Relaxed structures: P3121 GeO2(10-10) on Fdd2 Sr3P4(010)

3 cells of GeO2(10-10) on 2 of Sr3P4(010), with [0001] along [001]; the film is strained by +3.3% and −3.5% in the plane and +0.2% along its normal. The learned potential PET-MAD placed the film on the substrate, for up to three pairs of terminations. DFT then relaxed up to 6 Å on each side of the interface, with the rest of the substrate held and the rest of the film rigid, and the same atoms of each slab alone.

The interface (45 Ge, 90 O, 48 P and 36 Sr atoms), relaxed in r2SCAN+rVV10:
219
Lattice="5.837 0 0 0 14.2711 0 0 0 60.48" pbc="T T F"
Sr 5.723 0.204 7.384
P 2.808 1.28 7.362
Sr 2.804 7.339 7.384
P 5.727 8.416 7.362
P 1.488 4.746 8.575
P 4.407 11.881 8.575
P 1.476 2.476 8.674
P 4.395 9.612 8.674
Sr 4.351 3.476 8.862
Sr 1.432 10.611 8.862
P 2.854 5.839 10.012
P 5.773 12.974 10.012
Sr 5.805 7.068 10.123
Sr 2.886 14.204 10.123
Sr 1.475 3.547 11.606
Sr 4.394 10.682 11.606
P 4.332 2.248 11.71
P 1.413 9.384 11.71
Sr 5.815 0 13.043
P 2.909 1.151 13.023
Sr 2.897 7.136 13.043
P 5.828 8.287 13.023
P 5.828 5.984 13.062
P 2.909 13.12 13.062
P 1.404 4.876 14.379
P 4.322 12.012 14.379
Sr 4.386 3.6 14.461
Sr 1.467 10.736 14.461
Sr 2.927 0.033 15.964
P 5.782 1.308 16.045
Sr 0.008 7.168 15.964
P 2.863 8.444 16.045
P 4.368 2.417 17.362
Sr 1.438 3.568 17.382
P 4.368 4.719 17.401
P 1.45 9.552 17.362
Sr 4.356 10.703 17.382
P 1.45 11.854 17.401
P 5.782 5.827 18.718
P 2.863 12.963 18.718
Sr 2.927 7.103 18.8
Sr 0.008 14.238 18.8
Sr 4.386 3.535 20.302
Sr 1.467 10.671 20.302
P 1.404 2.259 20.384
P 4.322 9.395 20.384
Sr 2.897 0 21.721
P 5.828 1.151 21.701
P 2.909 5.984 21.74
Sr 5.815 7.136 21.721
P 2.909 8.287 21.701
P 5.828 13.12 21.74
Sr 1.467 3.6 23.139
P 4.322 4.876 23.057
Sr 4.386 10.736 23.139
P 1.404 12.012 23.057
Sr 0.008 0.033 24.641
Sr 2.927 7.168 24.641
P 2.863 1.308 24.723
P 5.782 8.444 24.723
P 1.45 2.417 26.04
P 4.368 9.552 26.04
Sr 4.356 3.568 26.06
P 1.45 4.719 26.079
Sr 1.438 10.703 26.06
P 4.368 11.854 26.079
P 2.853 5.865 27.359
P 5.77 12.945 27.406
Sr 2.853 14.197 27.479
Sr 5.836 7.101 27.561
Sr 1.55 3.676 28.945
Sr 4.415 10.606 28.996
P 4.476 2.444 29.063
P 1.349 9.368 29.359
P 3.037 1.408 30.183
P 5.553 5.951 30.481
P 5.645 8.183 30.468
P 3.199 13.514 30.541
Sr 2.644 7.364 31.406
Sr 0.036 1.004 31.522
P 4.628 12.342 31.591
P 1.055 4.564 31.712
Sr 1.699 11.345 31.913
Sr 3.882 4.194 32.682
O 4.286 1.888 33.086
O 3.952 11.862 33.053
O 3.676 6.571 33.316
Ge 1.024 9.081 33.89
Ge 1.339 13.842 33.926
O 0.938 1.401 33.952
O 0.584 10.945 33.96
Ge 0.956 4.774 34.058
O 0.513 6.445 34.21
Ge 5.222 1.999 34.552
Ge 4.721 7.106 34.571
Ge 5.02 11.825 34.577
O 5.465 3.799 34.709
O 5.237 8.758 34.67
O 2.472 4.423 34.934
O 5.63 13.421 34.88
O 2.333 8.966 35.15
O 2.677 13.784 35.102
O 4.138 11.205 35.91
O 4.41 1.65 36.051
O 4.243 6.45 36.122
Ge 3.025 0.605 36.394
Ge 2.939 5.334 36.411
Ge 2.874 10.066 36.367
O 1.592 1.559 36.77
O 1.47 6.171 36.82
O 1.476 11.037 36.789
O 3.52 4.268 37.661
O 3.512 9.107 37.685
O 3.492 13.855 37.73
O 0.499 3.758 38.118
O 0.501 8.517 38.11
O 0.509 13.293 38.128
Ge 1.025 2.106 38.333
Ge 1.015 6.871 38.347
Ge 1.018 11.642 38.35
Ge 4.881 4.5 38.758
Ge 4.881 9.257 38.758
Ge 4.881 14.014 38.758
O 5.407 1.388 39.002
O 5.407 6.146 39.002
O 5.407 10.903 39.002
O 2.431 1.921 39.36
O 2.431 6.678 39.36
O 2.431 11.435 39.36
O 4.358 3.91 40.313
O 4.358 8.667 40.313
O 4.358 13.424 40.313
Ge 2.948 2.942 40.681
Ge 2.948 7.699 40.681
Ge 2.948 12.456 40.681
O 1.534 3.913 41.047
O 1.534 8.67 41.047
O 1.534 13.427 41.047
O 3.484 1.932 41.997
O 3.484 6.689 41.997
O 3.484 11.446 41.997
O 0.483 1.379 42.362
O 0.483 6.136 42.362
O 0.483 10.893 42.362
Ge 1.02 4.496 42.611
Ge 1.02 9.253 42.611
Ge 1.02 14.01 42.611
Ge 4.881 2.122 43.035
Ge 4.881 6.879 43.035
Ge 4.881 11.636 43.035
O 5.407 3.767 43.279
O 5.407 8.524 43.279
O 5.407 13.281 43.279
O 2.431 4.299 43.637
O 2.431 9.056 43.637
O 2.431 13.813 43.637
O 4.358 1.531 44.59
O 4.358 6.288 44.59
O 4.358 11.045 44.59
Ge 2.948 0.563 44.958
Ge 2.948 5.32 44.958
Ge 2.948 10.077 44.958
O 1.534 1.535 45.324
O 1.534 6.292 45.324
O 1.534 11.049 45.324
O 3.484 4.311 46.274
O 3.484 9.067 46.274
O 3.484 13.825 46.274
O 0.483 3.757 46.639
O 0.483 8.514 46.639
O 0.483 13.271 46.639
Ge 1.02 2.117 46.888
Ge 1.02 6.874 46.888
Ge 1.02 11.631 46.888
Ge 4.881 4.5 47.312
Ge 4.881 9.257 47.312
Ge 4.881 14.014 47.312
O 5.407 1.388 47.556
O 5.407 6.146 47.556
O 5.407 10.903 47.556
O 2.431 1.921 47.914
O 2.431 6.678 47.914
O 2.431 11.435 47.914
O 4.335 3.997 48.88
O 4.335 8.754 48.88
O 4.335 13.511 48.88
Ge 2.9 3.051 49.196
Ge 2.9 7.808 49.196
Ge 2.9 12.565 49.196
O 1.445 4.044 49.311
O 1.445 8.801 49.311
O 1.445 13.558 49.311
O 0.282 1.503 50.647
O 0.282 6.26 50.647
O 0.282 11.017 50.647
O 3.285 2.252 50.676
O 3.285 7.009 50.676
O 3.285 11.766 50.676
Ge 0.902 4.644 50.838
Ge 0.902 9.402 50.838
Ge 0.902 14.158 50.838
O 5.421 3.94 51.678
O 5.421 8.697 51.678
O 5.421 13.454 51.678
O 2.336 4.679 51.87
O 2.336 9.436 51.87
O 2.336 14.193 51.87
Ge 2.731 1.596 52.227
Ge 5.629 2.281 52.169
Ge 2.731 6.353 52.227
Ge 5.629 7.038 52.169
Ge 2.731 11.11 52.227
Ge 5.629 11.796 52.169
O 4.237 1.72 53.101
O 1.308 2.164 53.095
O 4.237 6.478 53.101
O 1.308 6.921 53.095
O 4.237 11.235 53.101
O 1.308 11.678 53.095

The strained slab of P3121 GeO2(10-10) alone (45 Ge and 90 O atoms), relaxed in r2SCAN+rVV10:
135
Lattice="5.837 0 0 0 14.2711 0 0 0 33.6" pbc="T T F"
O 3.233 2.955 6.892
O 1.042 5.374 6.919
O 3.906 5.68 6.905
O 3.346 11.603 7.002
Ge 2.562 4.61 7.3
O 5.793 1.439 7.378
O 0.273 10.504 7.554
O 5.711 7.574 7.678
Ge 5.361 5.714 7.948
Ge 4.55 2.608 8.02
Ge 4.638 11.477 8.005
Ge 0.701 8.958 8.114
Ge 0.492 0.121 8.338
O 5.422 3.975 8.575
O 5.332 13.068 8.637
O 2.181 14.111 8.608
O 2.225 8.833 8.902
O 2.526 4.247 9.018
O 4.24 1.62 9.486
O 4.585 6.248 9.575
O 4.389 10.689 9.61
Ge 2.918 0.634 10.016
Ge 3.141 5.429 10.126
Ge 2.898 9.953 10.097
O 1.696 6.393 10.448
O 1.563 11.036 10.447
O 1.425 1.46 10.465
O 3.535 13.866 11.278
O 3.46 4.343 11.467
O 3.429 9.004 11.465
O 0.473 8.513 11.739
O 0.512 3.781 11.801
O 0.491 13.266 11.779
Ge 1.007 2.14 12.031
Ge 1.027 6.862 11.986
Ge 1.019 11.612 11.999
Ge 4.878 4.495 12.429
Ge 4.878 9.252 12.429
Ge 4.878 14.009 12.429
O 5.403 1.383 12.672
O 5.403 6.14 12.672
O 5.403 10.897 12.672
O 2.427 1.915 13.031
O 2.427 6.672 13.031
O 2.427 11.429 13.031
O 4.354 3.904 13.984
O 4.354 8.661 13.984
O 4.354 13.418 13.984
Ge 2.944 2.936 14.351
Ge 2.944 7.693 14.351
Ge 2.944 12.45 14.351
O 1.531 3.907 14.717
O 1.531 8.664 14.717
O 1.531 13.421 14.717
O 3.48 1.926 15.668
O 3.48 6.683 15.668
O 3.48 11.44 15.668
O 0.479 1.373 16.033
O 0.479 6.13 16.033
O 0.479 10.887 16.033
Ge 1.016 4.49 16.281
Ge 1.016 9.247 16.281
Ge 1.016 14.004 16.281
Ge 4.878 2.116 16.706
Ge 4.878 6.873 16.706
Ge 4.878 11.63 16.706
O 5.403 3.761 16.949
O 5.403 8.518 16.949
O 5.403 13.275 16.949
O 2.427 4.294 17.308
O 2.427 9.051 17.308
O 2.427 13.808 17.308
O 4.354 1.526 18.261
O 4.354 6.283 18.261
O 4.354 11.04 18.261
Ge 2.944 0.557 18.628
Ge 2.944 5.314 18.628
Ge 2.944 10.071 18.628
O 1.531 1.529 18.994
O 1.531 6.286 18.994
O 1.531 11.043 18.994
O 3.48 4.305 19.945
O 3.48 9.062 19.945
O 3.48 13.819 19.945
O 0.479 3.752 20.31
O 0.479 8.509 20.31
O 0.479 13.266 20.31
Ge 1.016 2.111 20.558
Ge 1.016 6.868 20.558
Ge 1.016 11.625 20.558
Ge 4.878 4.495 20.983
Ge 4.878 9.252 20.983
Ge 4.878 14.009 20.983
O 5.403 1.383 21.226
O 5.403 6.14 21.226
O 5.403 10.897 21.226
O 2.427 1.915 21.585
O 2.427 6.672 21.585
O 2.427 11.429 21.585
O 4.331 3.992 22.551
O 4.331 8.749 22.551
O 4.331 13.506 22.551
Ge 2.896 3.045 22.867
Ge 2.896 7.802 22.867
Ge 2.896 12.559 22.867
O 1.442 4.038 22.982
O 1.442 8.795 22.982
O 1.442 13.552 22.982
O 0.278 1.497 24.318
O 3.281 2.246 24.347
O 0.278 6.254 24.318
O 3.281 7.003 24.347
O 0.278 11.011 24.318
O 3.281 11.76 24.347
Ge 0.898 4.639 24.509
Ge 0.898 9.396 24.509
Ge 0.898 14.153 24.509
O 5.417 3.934 25.349
O 5.417 8.691 25.349
O 5.417 13.448 25.349
O 2.332 4.673 25.541
O 2.332 9.43 25.541
O 2.332 14.187 25.541
Ge 5.625 2.276 25.84
Ge 5.625 7.033 25.84
Ge 5.625 11.79 25.84
Ge 2.727 1.59 25.898
Ge 2.727 6.347 25.898
Ge 2.727 11.104 25.898
O 4.233 1.715 26.772
O 1.304 2.159 26.766
O 4.233 6.472 26.772
O 1.304 6.916 26.766
O 4.233 11.229 26.772
O 1.304 11.673 26.766

The interface (45 Ge, 90 O, 48 P and 36 Sr atoms), relaxed in r2SCAN+rVV10:
219
Lattice="5.837 0 0 0 14.2711 0 0 0 60.48" pbc="T T F"
Sr 5.723 0.204 6.918
P 2.808 1.28 6.896
Sr 2.804 7.339 6.918
P 5.727 8.416 6.896
P 1.488 4.746 8.109
P 4.407 11.881 8.109
P 1.476 2.476 8.208
P 4.395 9.612 8.208
Sr 4.351 3.476 8.396
Sr 1.432 10.611 8.396
P 2.854 5.839 9.546
P 5.773 12.974 9.546
Sr 5.805 7.068 9.656
Sr 2.886 14.204 9.656
Sr 1.475 3.547 11.14
Sr 4.394 10.682 11.14
P 4.332 2.248 11.244
P 1.413 9.384 11.244
Sr 5.815 0 12.577
P 2.909 1.151 12.557
P 5.828 5.984 12.596
Sr 2.897 7.136 12.577
P 5.828 8.287 12.557
P 2.909 13.12 12.596
P 1.404 4.876 13.913
P 4.322 12.012 13.913
Sr 4.386 3.6 13.995
Sr 1.467 10.736 13.995
Sr 2.927 0.033 15.497
Sr 0.008 7.168 15.497
P 5.782 1.308 15.579
P 2.863 8.444 15.579
P 4.368 2.417 16.896
Sr 1.438 3.568 16.916
P 4.368 4.719 16.935
P 1.45 9.552 16.896
Sr 4.356 10.703 16.916
P 1.45 11.854 16.935
P 5.782 5.827 18.252
Sr 2.927 7.103 18.334
P 2.863 12.963 18.252
Sr 0.008 14.238 18.334
Sr 4.386 3.535 19.836
Sr 1.467 10.671 19.836
P 1.404 2.259 19.918
P 4.322 9.395 19.918
P 5.828 1.151 21.235
P 2.909 8.287 21.235
Sr 2.897 0 21.254
P 2.909 5.984 21.274
Sr 5.815 7.136 21.254
P 5.828 13.12 21.274
P 4.322 4.876 22.591
P 1.404 12.012 22.591
Sr 1.467 3.6 22.672
Sr 4.386 10.736 22.672
Sr 0.008 0.033 24.175
Sr 2.927 7.168 24.175
P 2.863 1.308 24.257
P 5.782 8.444 24.257
P 1.45 2.417 25.574
Sr 4.356 3.568 25.593
P 1.45 4.719 25.613
P 4.368 9.552 25.574
Sr 1.438 10.703 25.593
P 4.368 11.854 25.613
P 2.869 5.795 26.932
P 5.752 12.982 26.949
Sr 5.835 7.1 27.065
Sr 2.928 14.244 27.092
Sr 4.311 10.592 28.387
Sr 1.517 3.648 28.603
P 1.356 9.459 28.58
P 4.299 2.299 29.208
P 5.76 8.348 29.899
P 5.613 6.108 30.051
P 2.677 13.221 30.078
P 2.882 1.202 30.394
Sr 2.773 7.619 30.69
Sr 0.027 0.3 30.992
P 4.259 12.057 30.969
P 1.325 4.979 31.141
Sr 1.014 10.784 31.345
Sr 4.057 4.102 31.895
O 2.157 5.75 32.31
O 2.677 9.554 32.459
Ge 2.962 0.954 32.821
Ge 3.723 10.874 32.865
O 1.425 0.182 33.033
O 4.686 0.461 33.182
Ge 4.648 7.278 33.154
O 5.337 10.241 33.39
O 5.182 5.552 33.485
O 2.894 2.473 33.83
O 3.045 11.997 34.066
O 3.399 7.453 34.463
Ge 5.68 0.05 34.647
O 0.288 3.238 34.623
O 0.421 7.946 34.667
O 0.29 12.619 34.729
Ge 5.738 4.898 34.99
Ge 5.754 9.629 34.99
Ge 1.747 2.426 35.195
Ge 1.942 7.195 35.315
Ge 1.819 11.97 35.308
O 1.105 0.863 35.594
O 1.396 5.56 35.59
O 1.364 10.306 35.65
O 4.267 0.237 35.765
O 4.311 9.817 35.938
O 4.33 5.095 35.993
O 2.432 3.006 36.687
O 2.42 12.575 36.812
O 2.308 7.82 36.909
Ge 3.772 3.997 37.214
Ge 3.755 8.754 37.22
Ge 3.821 13.576 37.165
O 5.187 3.034 37.574
O 5.177 7.793 37.571
O 5.209 12.588 37.582
O 3.251 0.271 38.518
O 3.251 5.028 38.518
O 3.251 9.785 38.518
O 0.415 0.824 38.882
O 0.415 5.581 38.882
O 0.415 10.338 38.882
Ge 5.715 2.464 39.131
Ge 5.715 7.221 39.131
Ge 5.715 11.978 39.131
Ge 1.853 0.081 39.556
Ge 1.853 4.838 39.556
Ge 1.853 9.595 39.556
O 1.328 3.193 39.799
O 1.328 7.95 39.799
O 1.328 12.707 39.799
O 4.303 2.66 40.157
O 4.303 7.417 40.157
O 4.303 12.175 40.157
O 2.377 0.671 41.111
O 2.377 5.428 41.111
O 2.377 10.185 41.111
Ge 3.787 1.64 41.478
Ge 3.787 6.397 41.478
Ge 3.787 11.154 41.478
O 5.2 0.668 41.844
O 5.2 5.425 41.844
O 5.2 10.182 41.844
O 3.251 2.649 42.795
O 3.251 7.406 42.795
O 3.251 12.163 42.795
O 0.415 3.202 43.159
O 0.415 7.959 43.159
O 0.415 12.716 43.159
Ge 5.715 0.086 43.408
Ge 5.715 4.843 43.408
Ge 5.715 9.6 43.408
Ge 1.853 2.459 43.833
Ge 1.853 7.216 43.833
Ge 1.853 11.973 43.833
O 1.328 0.814 44.076
O 1.328 5.571 44.076
O 1.328 10.328 44.076
O 4.303 0.282 44.434
O 4.303 5.039 44.434
O 4.303 9.796 44.434
O 2.377 3.05 45.388
O 2.377 7.807 45.388
O 2.377 12.564 45.388
Ge 3.787 4.018 45.755
Ge 3.787 8.775 45.755
Ge 3.787 13.532 45.755
O 5.2 3.047 46.121
O 5.2 7.804 46.121
O 5.2 12.561 46.121
O 3.251 0.271 47.072
O 3.251 5.028 47.072
O 3.251 9.785 47.072
O 0.415 0.824 47.436
O 0.415 5.581 47.436
O 0.415 10.338 47.436
Ge 5.715 2.464 47.685
Ge 5.715 7.221 47.685
Ge 5.715 11.978 47.685
Ge 1.849 0.098 48.096
Ge 1.849 4.855 48.096
Ge 1.849 9.612 48.096
O 1.357 3.199 48.294
O 1.357 7.956 48.294
O 1.357 12.713 48.294
O 4.466 2.525 48.899
O 4.466 7.282 48.899
O 4.466 12.039 48.899
O 2.3 0.754 49.633
O 2.3 5.511 49.633
O 2.3 10.268 49.633
Ge 4.667 1.9 50.516
Ge 4.667 6.657 50.516
Ge 4.667 11.414 50.516
O 5.106 0.221 50.7
O 5.106 4.978 50.7
O 5.106 9.735 50.7
Ge 1.842 1.511 51.137
Ge 1.842 6.268 51.137
Ge 1.842 11.025 51.137
O 0.398 2.637 51.154
O 0.398 7.394 51.154
O 0.398 12.151 51.154
O 3.283 2.438 51.445
O 3.283 7.195 51.445
O 3.283 11.952 51.445
O 1.531 0.286 52.33
Ge 5.782 4.286 52.257
O 1.531 5.043 52.33
Ge 5.782 9.043 52.257
O 1.531 9.8 52.33
Ge 5.782 13.8 52.257
O 4.843 3.84 53.518
O 4.843 8.597 53.518
O 4.843 13.354 53.518

The strained slab of P3121 GeO2(10-10) alone (45 Ge and 90 O atoms), relaxed in r2SCAN+rVV10:
135
Lattice="5.837 0 0 0 14.2711 0 0 0 33.6" pbc="T T F"
O 5.086 0.414 6.705
O 2.194 4.718 6.7
O 5.093 5.168 6.7
O 2.2 9.473 6.697
O 5.098 9.926 6.698
O 2.184 14.238 6.707
Ge 3.586 0.571 7.596
Ge 0.662 4.617 7.583
Ge 3.595 5.324 7.592
Ge 0.667 9.373 7.579
Ge 3.599 10.082 7.59
Ge 0.653 14.134 7.591
O 3.143 2.226 7.972
O 0.411 2.964 8.049
O 3.15 6.981 7.961
O 0.417 7.719 8.043
O 3.149 11.739 7.956
O 0.412 12.477 8.051
Ge 1.688 2.236 8.991
Ge 1.697 6.992 8.984
Ge 1.698 11.748 8.981
O 1.057 0.618 9.146
O 1.065 5.373 9.138
O 1.07 10.129 9.134
O 4.017 4.701 9.174
O 4.021 9.461 9.173
O 4.016 14.212 9.173
O 2.197 2.875 10.516
O 2.203 7.63 10.509
O 2.202 12.383 10.509
Ge 3.643 8.644 10.649
Ge 3.64 3.885 10.65
Ge 3.641 13.398 10.651
O 5.099 2.989 10.99
O 5.101 7.748 10.99
O 5.101 12.505 10.99
O 3.19 0.23 11.934
O 3.19 4.987 11.934
O 3.19 9.745 11.934
O 0.354 0.784 12.299
O 0.354 5.541 12.299
O 0.354 10.298 12.299
Ge 5.654 2.424 12.547
Ge 5.654 7.181 12.547
Ge 5.654 11.938 12.547
Ge 1.792 0.041 12.972
Ge 1.792 4.798 12.972
Ge 1.792 9.555 12.972
O 1.267 3.152 13.216
O 1.267 7.909 13.216
O 1.267 12.666 13.216
O 4.242 2.62 13.574
O 4.242 7.377 13.574
O 4.242 12.134 13.574
O 2.316 0.631 14.527
O 2.316 5.388 14.527
O 2.316 10.145 14.527
Ge 3.726 1.599 14.894
Ge 3.726 6.356 14.894
Ge 3.726 11.113 14.894
O 5.139 0.628 15.261
O 5.139 5.385 15.261
O 5.139 10.142 15.261
O 3.19 2.609 16.211
O 3.19 7.366 16.211
O 3.19 12.123 16.211
O 0.354 3.162 16.576
O 0.354 7.919 16.576
O 0.354 12.676 16.576
Ge 5.654 0.045 16.825
Ge 5.654 4.802 16.825
Ge 5.654 9.559 16.825
Ge 1.792 2.419 17.249
Ge 1.792 7.176 17.249
Ge 1.792 11.933 17.249
O 1.267 0.774 17.492
O 1.267 5.531 17.492
O 1.267 10.288 17.492
O 4.242 0.242 17.851
O 4.242 4.999 17.851
O 4.242 9.756 17.851
O 2.316 3.01 18.804
O 2.316 7.767 18.804
O 2.316 12.524 18.804
Ge 3.726 3.978 19.171
Ge 3.726 8.735 19.171
Ge 3.726 13.492 19.171
O 5.139 3.006 19.537
O 5.139 7.763 19.537
O 5.139 12.52 19.537
O 3.19 0.23 20.488
O 3.19 4.987 20.488
O 3.19 9.745 20.488
O 0.354 0.784 20.853
O 0.354 5.541 20.853
O 0.354 10.298 20.853
Ge 5.654 2.424 21.101
Ge 5.654 7.181 21.101
Ge 5.654 11.938 21.101
Ge 1.789 0.058 21.512
Ge 1.789 4.815 21.512
Ge 1.789 9.572 21.512
O 1.296 3.159 21.711
O 1.296 7.916 21.711
O 1.296 12.673 21.711
O 4.406 2.485 22.315
O 4.406 7.242 22.315
O 4.406 11.999 22.315
O 2.239 0.713 23.049
O 2.239 5.47 23.049
O 2.239 10.227 23.049
Ge 4.606 1.859 23.932
Ge 4.606 6.616 23.932
Ge 4.606 11.373 23.932
O 5.045 0.18 24.117
O 5.045 4.937 24.117
O 5.045 9.694 24.117
Ge 1.781 1.471 24.554
O 0.337 2.597 24.571
Ge 1.781 6.228 24.554
O 0.337 7.354 24.571
Ge 1.781 10.985 24.554
O 0.337 12.111 24.571
O 3.222 2.398 24.862
O 3.222 7.155 24.862
O 3.222 11.912 24.862
O 1.47 0.246 25.747
Ge 5.721 4.245 25.674
O 1.47 5.003 25.747
Ge 5.721 9.002 25.674
O 1.47 9.76 25.747
Ge 5.721 13.759 25.674
O 4.782 3.8 26.935
O 4.782 8.557 26.935
O 4.782 13.314 26.935
